Relaxed surfaces of Nd2Ni2Sn (Immm)

Miller indices refer to the conventional cell with roughly a = 4.4 Å, b = 5.7 Å, c = 8.6 Å. A slab's termination, or an adsorbate's site, needn't be the most stable one. Unless it was free, the lattice is the bulk crystal's, which may come from another functional.

A (001) slab (8 Nd, 8 Ni and 4 Sn atoms), relaxed in r2SCAN:
20
Lattice="4.3352 0 0 0 5.7092 0 0 0 31.9425" pbc="T T F"
Nd 0 0 7.933
Ni 2.168 1.224 9.394
Ni 2.168 4.485 9.394
Sn 0 2.855 9.456
Nd 0 0 11.275
Nd 2.168 2.855 12.055
Sn 2.168 0 13.81
Ni 0 1.657 13.801
Ni 0 4.052 13.801
Nd 2.168 2.855 15.561
Nd 0 0 16.382
Ni 2.168 1.197 18.142
Sn 0 2.855 18.132
Ni 2.168 4.512 18.142
Nd 0 0 19.887
Nd 2.168 2.855 20.668
Sn 2.168 0 22.487
Ni 0 1.631 22.548
Ni 0 4.078 22.548
Nd 2.168 2.855 24.01

A (112) slab (12 Nd, 12 Ni and 6 Sn atoms), relaxed in r2SCAN:
30
Lattice="5.6079 0 0 -1.2305 7.0622 0 0 0 30.1318" pbc="T T F"
Nd 3.684 3.38 8.126
Sn 0.845 1.477 8.191
Ni -0.355 5.865 8.167
Nd 2.396 6.768 8.631
Ni 0.87 4.017 8.97
Ni 2.532 1.816 10.304
Nd -0.294 6.232 10.821
Sn 2.525 4.433 11.03
Nd -0.307 2.599 11.279
Ni 3.734 0.073 11.532
Ni 4.203 4.688 13.164
Nd 2.629 2.149 13.452
Sn 5.408 0.316 13.722
Nd 1.384 5.567 13.976
Ni -0.178 2.967 14.297
Ni 1.477 0.628 15.835
Nd 4.292 5.089 16.156
Sn 1.499 3.279 16.41
Nd 4.278 1.445 16.68
Ni 1.474 5.969 16.967
Ni 3.173 3.522 18.6
Nd 1.606 0.996 18.853
Sn 3.151 6.223 19.102
Nd 0.363 4.425 19.311
Ni 4.375 1.779 19.828
Ni -0.801 6.64 21.162
Nd 3.28 3.889 21.501
Sn 0.454 2.117 21.941
Nd 3.223 0.214 22.006
Ni 0.424 4.792 21.964

A (011) slab (6 Nd, 6 Ni and 3 Sn atoms), relaxed in r2SCAN:
15
Lattice="4.3352 0 0 2.1676 5.172 0 0 0 27.8796" pbc="T T F"
Nd 4.335 5.096 7.735
Ni 2.168 3.088 8.217
Sn 4.335 2.023 9.089
Ni 2.168 1.108 10.457
Nd 2.168 4.255 10.585
Nd 4.335 1.936 12.524
Ni 4.335 5.023 12.531
Sn 2.168 4.042 13.94
Ni 4.335 3.061 15.349
Nd 2.168 0.976 15.356
Nd 2.168 3.829 17.295
Ni 4.335 1.804 17.422
Sn 2.168 0.889 18.791
Ni 2.168 4.995 19.663
Nd 4.335 2.988 20.144

A (010) slab (10 Nd, 10 Ni and 5 Sn atoms), relaxed in r2SCAN:
25
Lattice="4.3352 0 0 0 8.6258 0 0 0 29.3426" pbc="T T F"
Ni 0 0 8.185
Nd 2.168 1.844 8.897
Nd 2.168 6.782 8.897
Sn 0 4.313 9.005
Ni 0 0 10.403
Ni 2.168 4.313 10.63
Sn 2.168 0 11.814
Nd 0 2.597 11.816
Nd 0 6.029 11.816
Ni 2.168 4.313 13.086
Ni 0 0 13.442
Nd 2.168 1.747 14.671
Sn 0 4.313 14.671
Nd 2.168 6.879 14.671
Ni 0 0 15.901
Ni 2.168 4.313 16.256
Sn 2.168 0 17.528
Nd 0 2.597 17.527
Nd 0 6.029 17.527
Ni 2.168 4.313 18.712
Ni 0 0 18.939
Sn 0 4.313 20.337
Nd 2.168 1.844 20.445
Nd 2.168 6.782 20.445
Ni 0 0 21.158

A (031) slab (12 Nd, 12 Ni and 6 Sn atoms), relaxed in r2SCAN:
30
Lattice="4.3352 0 0 2.1676 13.2498 0 0 0 25.9196" pbc="T T F"
Nd 4.335 5.959 7.951
Ni 2.168 12.715 8.279
Sn 2.167 8.31 8.446
Nd 4.335 10.754 8.713
Ni 2.168 4.204 9.051
Nd 2.168 1.147 9.285
Ni 4.335 7.962 10.091
Sn 4.335 3.527 10.174
Ni 2.168 12.306 10.455
Nd 2.168 6.098 10.898
Nd 2.167 9.451 11.506
Ni 2.167 3.192 11.754
Sn 4.335 12.019 11.837
Nd 4.335 1.312 12.457
Ni 4.335 7.497 12.542
Ni 2.168 11.716 13.377
Nd 4.335 4.651 13.462
Sn 2.168 7.194 14.082
Ni 2.168 2.771 14.166
Nd 4.335 9.762 14.413
Nd 4.335 13.115 15.021
Ni 4.335 6.907 15.464
Sn 4.335 2.436 15.746
Ni 2.168 11.251 15.828
Nd 2.168 4.816 16.635
Ni 2.168 1.759 16.869
Nd 2.167 8.459 17.207
Sn 4.335 10.903 17.473
Ni 4.335 6.498 17.64
Nd 4.335 0.004 17.968

A (013) slab (12 Nd, 12 Ni and 6 Sn atoms), relaxed in r2SCAN:
30
Lattice="4.3352 0 0 2.1676 9.5885 0 0 0 29.8464" pbc="T T F"
Nd 4.335 1.356 8.226
Ni 2.168 5.745 8.25
Sn 4.335 4.491 8.434
Nd 4.335 7.763 8.816
Ni 2.168 3.107 9.061
Ni 2.167 0.909 10.094
Nd 2.168 5.722 10.872
Sn 2.168 9.042 11.016
Nd 4.335 2.746 11.355
Ni 4.335 7.513 11.772
Ni 4.335 5.373 12.923
Nd 2.168 0.532 13.337
Sn 2.168 3.857 13.639
Nd 2.167 7.229 13.929
Ni 4.335 2.398 14.388
Ni 4.335 0.262 15.459
Nd 4.335 5.02 15.917
Sn 4.335 8.392 16.207
Nd 2.168 2.128 16.509
Ni 2.167 6.877 16.923
Ni 2.168 4.737 18.075
Nd 2.168 9.503 18.492
Sn 4.335 3.207 18.83
Nd 4.335 6.527 18.975
Ni 2.168 1.752 19.753
Ni 4.335 9.142 20.785
Nd 2.168 4.486 21.031
Sn 2.167 7.758 21.413
Nd 4.336 1.304 21.62
Ni 4.335 6.504 21.597
